Relaxed surfaces of Cu2SnTe2S (Cmc21)

Miller indices refer to the conventional cell with roughly a = 12.5 Å, b = 6.9 Å, c = 6.7 Å. A slab's termination, or an adsorbate's site, needn't be the most stable one. Unless it was free, the lattice is the bulk crystal's, which may come from another functional.

A (100) slab (8 Cu, 4 S, 4 Sn and 8 Te atoms), relaxed in r2SCAN+rVV10:
24
Lattice="6.7425 0 0 0 7.0294 0 0 0 24.8455" pbc="T T F"
Te 0.871 1.206 6.944
Te 4.242 5.824 6.944
Cu 3.186 0.906 7.879
Cu 6.558 6.123 7.879
Sn 6.696 2.328 9.247
Sn 3.324 4.702 9.247
S 4.133 2.296 9.299
S 0.761 4.733 9.299
Cu 3.428 1.287 11.183
Cu 0.057 5.743 11.183
Te 0.918 1.105 11.507
Te 4.289 5.925 11.507
Te 4.289 2.41 13.338
Te 0.918 4.619 13.338
Cu 0.057 2.228 13.662
Cu 3.428 4.801 13.662
S 0.761 1.219 15.546
S 4.133 5.811 15.546
Sn 3.324 1.187 15.598
Sn 6.696 5.842 15.598
Cu 6.558 2.609 16.967
Cu 3.186 4.421 16.967
Te 4.242 2.309 17.901
Te 0.871 4.72 17.901

A (001) slab (8 Cu, 4 S, 4 Sn and 8 Te atoms), relaxed in r2SCAN+rVV10 with the first 12 atoms held:
24
Lattice="7.0294 0 0 3.5147 6.2053 0 0 0 25.3508" pbc="T T F"
Sn 4.687 0 10.511
Cu 1.306 1.867 10.611
Cu 4.821 4.338 10.611
S 2.346 0 11.361
Te 5.937 2.18 11.468
Te 2.423 4.025 11.468
Sn 2.342 0 13.882
Cu 5.723 1.867 13.982
Cu 9.238 4.338 13.982
S 4.683 0 14.733
Te 8.121 2.18 14.84
Te 4.607 4.025 14.84
Sn 2.62 0 6.493
Cu 5.869 1.909 7.8
Cu 9.383 4.297 7.8
S 4.783 0 7.991
Te 1.319 2.039 8.027
Te 4.833 4.166 8.027
Sn 4.578 0 17.386
Cu 1.254 1.895 17.399
Cu 4.769 4.31 17.399
S 2.253 0 18.045
Te 5.925 2.211 18.34
Te 2.41 3.994 18.34

A (310) slab (12 Cu, 6 S, 6 Sn and 12 Te atoms), relaxed in r2SCAN+rVV10:
36
Lattice="6.7425 0 0 0 12.2345 0 0 0 23.0828" pbc="T T F"
Sn 6.667 8.406 6.867
Te 4.06 4.291 7.104
Te 4.306 0.307 7.173
S 4.093 8.257 7.398
Cu 6.321 4.142 7.992
Cu 6.586 12.144 8.098
Te 1.031 2.161 8.41
Cu 3.321 6.355 8.387
Sn 3.369 10.322 8.501
Te 0.802 6.245 8.593
S 0.83 10.243 8.603
Cu 3.616 2.341 8.659
Cu 0.067 10.301 10.731
Te 4.276 6.375 10.782
S 4.093 2.097 10.879
Sn 6.673 2.118 10.963
Cu 0.027 6.009 11.035
Te 4.296 10.314 11.105
Cu 3.399 0.286 12.048
Te 0.925 8.215 11.978
Sn 3.302 4.176 12.12
S 0.722 4.198 12.204
Te 0.905 12.154 12.301
Cu 3.438 8.228 12.352
Cu 0.245 3.953 14.424
Te 4.173 0.05 14.489
S 4.201 8.286 14.48
Sn 6.74 8.207 14.582
Te 4.402 4.134 14.672
Cu 6.693 12.174 14.696
Cu 3.215 6.385 14.985
Cu 2.95 2.153 15.091
S 0.722 10.272 15.685
Te 0.935 5.988 15.91
Te 0.689 2.003 15.979
Sn 3.296 10.123 16.216

A (010) slab (12 Cu, 6 S, 6 Sn and 12 Te atoms), relaxed in r2SCAN+rVV10:
36
Lattice="6.7425 0 0 0 12.4106 0 0 0 22.6401" pbc="T T F"
Sn 3.168 6.205 6.796
Te 0.89 2.235 6.948
Te 0.89 10.176 6.948
S 0.792 6.205 7.45
Cu 3.186 1.955 7.882
Cu 3.186 10.455 7.882
Sn 6.735 0 8.227
S 4.139 0 8.324
Cu 0.06 4.286 8.251
Cu 0.06 8.125 8.251
Te 4.273 4.139 8.472
Te 4.273 8.271 8.472
Te 0.908 3.969 10.637
Te 0.908 8.442 10.637
S 0.687 0 10.691
Sn 3.264 0 10.716
Cu 3.392 4.35 10.85
Cu 3.392 8.061 10.85
Cu 0.021 1.856 11.79
Cu 0.021 10.555 11.79
S 4.058 6.205 11.949
Sn 6.635 6.205 11.924
Te 4.279 2.236 12.003
Te 4.279 10.174 12.003
Te 0.902 2.066 14.169
Te 0.902 10.345 14.169
S 0.768 6.205 14.316
Cu 3.432 1.919 14.39
Sn 3.364 6.205 14.413
Cu 3.432 10.491 14.39
Cu 6.557 4.25 14.758
Cu 6.557 8.161 14.758
S 4.163 0 15.19
Te 4.261 3.97 15.692
Te 4.261 8.44 15.692
Sn 6.539 0 15.844

A (100) slab (12 Cu, 6 S, 6 Sn and 12 Te atoms), relaxed in r2SCAN+rVV10 with the first 16 atoms held:
36
Lattice="6.7425 0 0 0 7.0294 0 0 0 31.0508" pbc="T T F"
Te 0.859 1.092 11.5
Te 4.23 5.937 11.5
Te 4.23 2.423 13.345
Te 0.859 4.607 13.345
Cu 0.001 2.208 13.658
Cu 3.372 4.821 13.658
S 0.752 1.169 15.525
Sn 3.273 1.173 15.525
S 4.123 5.861 15.525
Sn 6.644 5.857 15.525
Cu 0.001 2.208 17.392
Cu 3.372 4.821 17.392
Te 4.23 2.423 17.705
Te 0.859 4.607 17.705
Te 0.859 1.092 19.551
Te 4.23 5.937 19.551
Te 0.826 1.204 6.939
Te 4.197 5.825 6.939
Cu 3.143 0.91 7.873
Cu 6.515 6.119 7.873
Sn 6.645 2.321 9.24
Sn 3.274 4.708 9.24
S 4.081 2.304 9.296
S 0.709 4.725 9.296
Cu 3.367 1.3 11.176
Cu 6.738 5.73 11.176
Cu 3.367 1.3 19.875
Cu 6.738 5.73 19.875
S 4.081 2.304 21.755
Sn 6.645 2.321 21.811
S 0.709 4.725 21.755
Sn 3.274 4.708 21.811
Cu 3.143 0.91 23.178
Cu 6.515 6.119 23.178
Te 0.826 1.204 24.112
Te 4.197 5.825 24.112
